Relaxed structures from a DFT study of N on Ge's site next to interstitial O in Ge (Fd-3m); at the measured lattice

They can include metastable forms, forms that only their symmetry keeps from distorting, and reference structures, such as a clean host or a free molecule. Many lattices were held, and may come from another functional. Learned potentials proposed many of the starting structures, and made any amorphous part.

A supercell with the defect (215 Ge, 1 N and 1 O atoms, charge -1), relaxed in r2SCAN:
217
Lattice="-16.9712 0.0001 0 -0.0001 16.9732 0 0 0 -16.9735" pbc="T T T"
Ge -10.659 0.658 -16.271
Ge -4.969 0.713 -16.261
Ge -13.439 3.546 -16.259
Ge -7.8 3.527 -16.271
Ge -2.129 3.555 -16.26
Ge -16.258 6.379 -16.276
Ge -10.612 6.38 -16.275
Ge -4.955 6.376 -16.277
Ge -13.404 9.249 -16.337
Ge -7.792 9.201 -16.274
Ge -2.104 9.212 -16.263
Ge -10.654 12 -16.311
Ge -4.966 12.025 -16.266
Ge -7.796 14.845 -16.271
Ge -13.655 14.892 -16.306
Ge -16.287 0.743 -16.221
Ge -15.942 12.606 -16.198
Ge -2.138 14.868 -16.25
Ge -12.025 2.123 -14.853
Ge -14.852 4.967 -14.851
Ge -9.198 4.964 -14.864
Ge -3.536 4.976 -14.852
Ge -12.042 7.811 -14.883
Ge -6.363 7.798 -14.862
Ge -0.685 7.804 -14.856
Ge -9.216 10.625 -14.873
Ge -3.527 10.63 -14.856
Ge -14.768 10.752 -14.945
Ge -12.111 13.444 -14.949
Ge -6.379 13.443 -14.851
Ge -9.207 16.264 -14.858
Ge -6.378 2.131 -14.85
Ge -0.724 2.16 -14.826
Ge -0.716 13.538 -14.777
Ge -14.867 16.346 -14.782
Ge -3.56 16.273 -14.846
Ge -10.607 3.544 -13.45
Ge -13.435 6.388 -13.451
Ge -7.777 6.374 -13.453
Ge -10.615 9.201 -13.453
Ge -16.239 9.3 -13.523
Ge -10.667 14.848 -13.496
Ge -13.429 0.749 -13.391
Ge -7.796 0.71 -13.436
Ge -2.137 0.717 -13.429
Ge -16.266 3.559 -13.422
Ge -4.955 3.55 -13.441
Ge -2.113 6.388 -13.438
Ge -4.942 9.209 -13.445
Ge -13.404 12.048 -13.409
Ge -7.798 12.024 -13.445
Ge -2.111 12.039 -13.432
Ge -16.273 14.926 -13.364
Ge -4.967 14.857 -13.43
Ge -14.852 7.837 -12.074
Ge -9.228 13.447 -12.055
Ge -9.204 2.13 -12.021
Ge -3.547 2.132 -12.017
Ge -14.855 2.151 -11.995
Ge -12.027 4.959 -12.038
Ge -6.37 4.961 -12.032
Ge -0.708 4.971 -12.014
Ge -9.196 7.785 -12.044
Ge -3.53 7.797 -12.026
Ge -12.005 10.618 -12.015
Ge -6.364 10.621 -12.035
Ge -0.691 10.627 -12.03
Ge -14.847 13.458 -12.011
Ge -3.532 13.455 -12.025
Ge -12.022 16.267 -12.021
Ge -6.378 16.273 -12.015
Ge -0.725 16.312 -11.971
Ge -16.262 0.727 -10.574
Ge -10.605 0.697 -10.602
Ge -4.954 0.707 -10.594
Ge -13.431 3.55 -10.597
Ge -7.777 3.537 -10.611
Ge -2.117 3.536 -10.601
Ge -16.256 6.399 -10.624
Ge -10.604 6.364 -10.626
Ge -4.947 6.367 -10.622
Ge -13.438 9.208 -10.615
Ge -7.779 9.194 -10.628
Ge -2.106 9.204 -10.614
Ge -16.26 12.036 -10.599
Ge -10.61 12.036 -10.603
Ge -4.941 12.03 -10.618
Ge -7.797 14.847 -10.614
Ge -13.433 14.858 -10.59
Ge -2.126 14.857 -10.587
Ge -12.028 2.111 -9.189
Ge -6.37 2.12 -9.186
Ge -0.71 2.123 -9.169
Ge -9.197 4.947 -9.202
Ge -3.54 4.947 -9.2
Ge -14.851 4.959 -9.196
Ge -12.021 7.776 -9.215
Ge -6.366 7.777 -9.212
Ge -0.697 7.793 -9.191
Ge -14.844 10.62 -9.186
Ge -9.193 10.609 -9.215
Ge -3.524 10.618 -9.199
Ge -12.024 13.439 -9.176
Ge -6.348 13.44 -9.199
Ge -0.703 13.443 -9.177
Ge -14.85 16.267 -9.173
Ge -9.197 16.258 -9.181
Ge -3.537 16.268 -9.172
Ge -13.433 0.697 -7.756
Ge -7.775 0.692 -7.77
Ge -16.254 3.511 -7.761
Ge -10.603 3.518 -7.782
Ge -4.945 3.524 -7.774
Ge -13.427 6.357 -7.79
Ge -7.774 6.355 -7.789
Ge -2.116 6.355 -7.792
Ge -16.257 9.2 -7.767
Ge -10.605 9.187 -7.799
Ge -4.947 9.188 -7.801
Ge -13.436 12.022 -7.757
Ge -7.782 12.022 -7.81
Ge -2.115 12.021 -7.762
Ge -16.257 14.843 -7.754
Ge -10.61 14.847 -7.759
Ge -2.112 0.694 -7.748
Ge -4.929 14.843 -7.748
Ge -9.193 2.104 -6.361
Ge -3.535 2.111 -6.351
Ge -12.02 4.935 -6.375
Ge -6.364 4.937 -6.367
Ge -0.706 4.928 -6.378
Ge -14.833 7.771 -6.377
Ge -9.192 7.768 -6.377
Ge -3.536 7.768 -6.385
Ge -12.009 10.591 -6.371
Ge -6.383 10.6 -6.41
Ge -9.18 13.422 -6.375
Ge -6.362 16.255 -6.35
Ge -14.854 2.076 -6.314
Ge -0.694 10.618 -6.345
Ge -14.85 13.43 -6.329
Ge -3.487 13.442 -6.314
Ge -12.036 16.245 -6.337
Ge -0.697 16.244 -6.323
Ge -16.256 6.331 -4.989
Ge -10.603 6.342 -4.957
Ge -4.943 6.349 -4.956
Ge -13.428 9.176 -4.955
Ge -7.769 9.181 -4.964
Ge -2.129 9.18 -4.972
Ge -10.59 12.007 -4.967
Ge -5.001 12.027 -5.002
Ge -16.245 0.618 -4.857
Ge -10.613 0.693 -4.942
Ge -4.939 0.684 -4.936
Ge -13.437 3.53 -4.944
Ge -7.774 3.515 -4.949
Ge -2.11 3.517 -4.944
Ge -16.23 11.984 -4.898
Ge -13.403 14.797 -4.898
Ge -7.791 14.845 -4.943
Ge -2.024 14.811 -4.839
Ge -0.712 7.725 -3.597
Ge -12.005 7.768 -3.552
Ge -9.182 10.592 -3.555
Ge -3.621 10.587 -3.627
Ge -12.018 2.124 -3.537
Ge -6.364 2.099 -3.53
Ge -0.695 2.103 -3.52
Ge -9.188 4.931 -3.538
Ge -3.535 4.93 -3.535
Ge -14.847 4.952 -3.532
Ge -6.363 7.759 -3.544
Ge -14.748 10.624 -3.505
Ge -12.049 13.298 -3.508
Ge -6.372 13.433 -3.533
Ge -9.218 16.244 -3.522
Ge -3.512 16.247 -3.518
Ge -0.574 13.391 -3.366
Ge -14.817 16.145 -3.4
Ge -16.233 9.122 -2.243
Ge -2.245 11.994 -2.23
Ge -10.653 14.796 -2.152
Ge -13.432 0.72 -2.115
Ge -7.795 0.689 -2.12
Ge -2.112 0.695 -2.102
Ge -16.261 3.533 -2.112
Ge -10.61 3.527 -2.115
Ge -4.948 3.514 -2.119
Ge -7.776 6.344 -2.125
Ge -13.43 6.374 -2.123
Ge -2.123 6.356 -2.134
Ge -10.598 9.182 -2.137
Ge -4.966 9.187 -2.132
Ge -7.797 12.021 -2.125
Ge -4.947 14.84 -2.109
Ge -13.625 12.187 -1.961
Ge -16.103 14.735 -1.739
Ge -0.847 10.468 -0.99
Ge -12.046 10.658 -0.845
Ge -14.854 2.122 -0.689
Ge -9.222 2.091 -0.7
Ge -3.529 2.116 -0.694
Ge -6.361 4.934 -0.711
Ge -12.021 4.955 -0.71
Ge -0.704 4.96 -0.708
Ge -14.85 7.797 -0.718
Ge -9.184 7.775 -0.725
Ge -3.526 7.792 -0.718
Ge -6.374 10.612 -0.718
Ge -9.216 13.436 -0.71
Ge -3.531 13.42 -0.702
Ge -12.084 16.207 -0.732
Ge -6.372 16.259 -0.705
Ge -0.697 16.276 -0.658
O -16.723 11.862 -0.631
N -15.204 14.111 -0.128
